Relaxed surfaces of Te3Ac2S2 (Cmcm)

Miller indices refer to the conventional cell with roughly a = 4.3 Å, b = 44.2 Å, c = 4.3 Å. A slab's termination, or an adsorbate's site, needn't be the most stable one. Unless it was free, the lattice is the bulk crystal's, which may come from another functional.

A (010) slab (4 Ac, 4 S and 6 Te atoms), relaxed in r2SCAN:
14
Lattice="4.3681 0 0 0 4.4007 0 0 0 34.0978" pbc="T T F"
Te 3.276 0 7.9
Te 1.092 2.2 7.902
Ac 1.092 0 10.614
S 3.276 2.2 11.31
S 1.092 0 13.695
Ac 3.276 2.2 14.244
Te 3.276 0 17.048
Te 1.092 2.2 17.05
Ac 1.092 0 19.854
S 3.276 2.2 20.403
S 1.092 0 22.788
Ac 3.276 2.2 23.483
Te 3.276 0 26.195
Te 1.092 2.2 26.197
